Relaxed structures from a DFT study of a free-standing 0.46 nm thick (111) film of Al (Fm-3m); 2 atomic layers

They can include metastable forms, forms that only their symmetry keeps from distorting, and reference structures, such as a clean host or a free molecule. Many lattices were held, and may come from another functional.

A film (2 Al atoms), relaxed in PBEsol:
2
Lattice="2.8202 0 0 1.4101 2.4424 0 0 0 17.3" pbc="T T F"
Al 1.41 0.814 7.447
Al 0 0 9.853

A film (2 Al atoms), relaxed in r2SCAN:
2
Lattice="2.8202 0 0 1.4101 2.4424 0 0 0 17.3" pbc="T T F"
Al 1.41 0.814 7.447
Al 0 0 9.853
